Relaxed surfaces of LaSnO (P4/nmm)

Miller indices refer to the conventional cell with roughly a = 4.2 Å, c = 7.9 Å. A slab's termination, or an adsorbate's site, needn't be the most stable one. Unless it was free, the lattice is the bulk crystal's, which may come from another functional.

A (101) slab (8 La, 8 O and 8 Sn atoms), relaxed in r2SCAN+rVV10:
24
Lattice="4.2345 0 0 0 9.124 0 0 0 28.7678" pbc="T T F"
Sn 1.059 2.04 7.972
O 3.176 6.696 8.011
La 1.059 7.607 8.384
La 3.176 4.685 9.176
Sn 3.176 1.088 9.634
O 1.059 5.67 9.727
Sn 1.059 0.127 11.543
O 3.176 4.671 11.562
La 1.059 5.693 12.106
La 3.176 2.685 12.921
O 1.059 3.707 13.456
Sn 3.176 8.218 13.477
O 3.176 2.749 15.312
Sn 1.059 7.363 15.29
La 1.059 3.772 15.847
La 3.176 0.764 16.661
O 1.059 1.786 17.206
Sn 3.176 6.329 17.225
O 3.176 0.786 19.041
Sn 1.059 5.368 19.134
La 1.059 1.772 19.591
La 3.176 7.973 20.383
Sn 3.176 4.416 20.796
O 1.059 8.885 20.757

A (100) slab (16 La, 16 O and 16 Sn atoms), relaxed in r2SCAN+rVV10:
48
Lattice="4.2345 0 0 0 16.1637 0 0 0 32.5778" pbc="T T F"
O 1.059 8.623 8.058
La 3.176 9.473 8.134
Sn 1.059 2.507 9.441
Sn 3.176 4.445 9.52
La 1.059 7.083 9.95
O 3.176 8.232 9.992
Sn 3.176 12.171 9.975
La 1.059 15.066 10.053
O 3.176 15.877 10.222
Sn 1.059 4.175 11.917
Sn 1.059 12.107 11.94
La 3.176 1.111 12.049
O 1.059 8.127 12.065
O 1.059 16.099 12.144
La 3.176 9.287 12.158
La 1.059 6.899 14.148
Sn 3.176 4.012 14.158
O 3.176 8.042 14.174
Sn 3.176 12.12 14.229
La 1.059 14.982 14.199
O 3.176 16.136 14.193
Sn 1.059 3.947 16.246
La 3.176 1.087 16.285
O 1.059 8.019 16.257
La 3.176 9.169 16.293
Sn 1.059 12.029 16.331
O 1.059 16.101 16.321
Sn 3.176 4.039 18.349
La 1.059 6.901 18.379
O 3.176 8.054 18.384
Sn 3.176 12.094 18.42
La 1.059 14.981 18.43
O 3.176 16.124 18.404
La 3.176 1.206 20.419
O 1.059 8.017 20.434
O 1.059 0.045 20.513
La 3.176 9.193 20.529
Sn 1.059 4.025 20.638
Sn 1.059 12.257 20.661
O 3.176 7.796 22.356
La 1.059 6.984 22.524
O 3.176 0.15 22.586
Sn 3.176 4.09 22.603
La 1.059 15.165 22.628
Sn 1.059 10.589 23.136
Sn 3.176 12.526 23.058
La 3.176 1.391 24.444
O 1.059 0.541 24.519

A (102) slab (10 La, 10 O and 10 Sn atoms), relaxed in r2SCAN+rVV10 with the first 14 atoms held:
30
Lattice="4.2345 0 0 0 11.7064 0 0 0 30.2569" pbc="T T F"
Sn 1.059 0.492 12.205
O 1.059 6.345 12.205
O 3.176 4.814 13.667
Sn 3.176 10.667 13.667
La 3.176 2.496 14.305
La 1.059 5.599 14.49
O 1.059 3.282 15.128
Sn 1.059 9.135 15.128
O 3.176 1.75 16.59
Sn 3.176 7.603 16.59
La 3.176 11.139 17.229
La 1.059 2.536 17.413
O 1.059 0.219 18.052
Sn 1.059 6.072 18.052
O 3.176 10.908 8.131
La 3.176 8.703 8.576
La 1.059 0.041 8.783
Sn 1.059 3.563 9.23
O 1.059 9.346 9.283
Sn 3.176 2.159 10.685
O 3.176 7.879 10.717
La 3.176 5.516 11.408
La 1.059 8.648 11.657
O 3.176 10.376 19.486
Sn 3.176 4.833 19.858
La 3.176 8.158 20.175
La 1.059 11.199 20.269
Sn 3.176 2.128 20.507
O 1.059 8.954 20.82
Sn 1.059 3.692 21.92

A (201) slab (10 La, 10 O and 10 Sn atoms), relaxed in r2SCAN+rVV10 with the first 10 atoms held:
30
Lattice="4.2345 0 0 0 16.7091 0 0 0 25.8806" pbc="T T F"
La 1.059 16.469 11.181
Sn 3.176 2.568 11.916
Sn 1.059 10.922 11.916
La 3.176 13.73 12.652
O 3.176 6.477 12.94
O 1.059 14.831 12.94
La 1.059 7.578 13.229
Sn 1.059 2.031 13.964
Sn 3.176 10.386 13.964
La 3.176 4.839 14.7
La 3.176 14.686 8.789
O 3.176 7.742 9.046
Sn 3.176 1.666 9.079
O 1.059 15.348 9.066
La 1.059 8.693 9.257
Sn 1.059 3.522 9.631
Sn 3.176 11.517 9.893
La 3.176 5.986 10.583
O 1.059 7.097 10.905
O 3.176 15.341 10.968
O 1.059 5.967 14.913
O 3.176 14.211 14.976
La 1.059 15.322 15.297
Sn 1.059 9.791 15.988
Sn 3.176 1.076 16.25
La 3.176 12.615 16.623
Sn 1.059 2.933 16.801
O 3.176 5.96 16.815
O 1.059 13.566 16.835
La 1.059 6.621 17.091

A (113) slab (12 La, 12 O and 12 Sn atoms), relaxed in r2SCAN+rVV10:
36
Lattice="5.9884 0 0 2.9942 12.0832 0 0 0 27.6561" pbc="T T F"
O 1.515 5.279 8.916
La 2.86 7.041 8.871
O 4.271 5.34 9.013
Sn 4.982 9.646 9.008
La 2.938 3.472 9.12
Sn 3.01 0.142 9.405
Sn 7.985 10.206 9.803
La 5.927 5.063 10.63
O 4.475 3.143 10.865
O 1.443 3.168 10.88
La 5.965 1.259 11.066
Sn 7.478 8.029 11.812
Sn 4.492 8.182 11.782
La 2.963 2.784 12.717
O 1.444 0.938 12.889
O 4.516 0.977 12.921
La 5.992 11.155 12.898
Sn 4.498 5.892 13.78
Sn 1.491 5.873 13.876
O 7.461 10.788 14.735
La 5.985 0.61 14.758
O 4.544 10.826 14.767
La 3.026 8.981 14.939
Sn 4.499 3.735 15.844
Sn 1.497 3.582 15.874
La 6.012 10.505 16.59
O 4.546 8.597 16.776
O 7.502 8.622 16.791
La 6.05 6.702 17.027
Sn 3.992 1.559 17.854
Sn 2.979 11.622 18.251
La 3.05 8.293 18.536
Sn 1.007 2.118 18.648
O 1.718 6.425 18.643
O 4.473 6.486 18.74
La 3.129 4.724 18.785

A (103) slab (10 La, 10 O and 10 Sn atoms), relaxed in r2SCAN+rVV10 with the first 12 atoms held:
30
Lattice="4.2345 0 0 0 15.0563 0 0 0 28.1412" pbc="T T F"
O 3.176 7.018 12.366
Sn 1.059 14.546 12.366
La 3.176 4.62 12.542
La 1.059 7.629 13.326
O 1.059 5.231 13.502
Sn 3.176 12.759 13.502
O 3.176 3.445 14.639
Sn 1.059 10.973 14.639
La 3.176 1.048 14.815
La 1.059 4.056 15.599
O 1.059 1.659 15.775
Sn 3.176 9.187 15.775
O 3.176 14.071 8.139
La 3.176 11.835 8.185
La 1.059 14.78 8.947
O 1.059 12.319 9.038
Sn 1.059 3.099 10.092
O 3.176 10.532 10.165
La 3.176 8.198 10.319
Sn 3.176 1.421 11.197
O 1.059 8.712 11.158
La 1.059 11.212 11.2
Sn 3.176 6.36 16.861
O 3.176 15.02 16.949
La 3.176 12.667 17.077
La 1.059 0.623 17.83
O 1.059 13.34 17.849
Sn 1.059 8.145 18.031
Sn 3.176 3.546 18.511
Sn 1.059 5.348 19.356
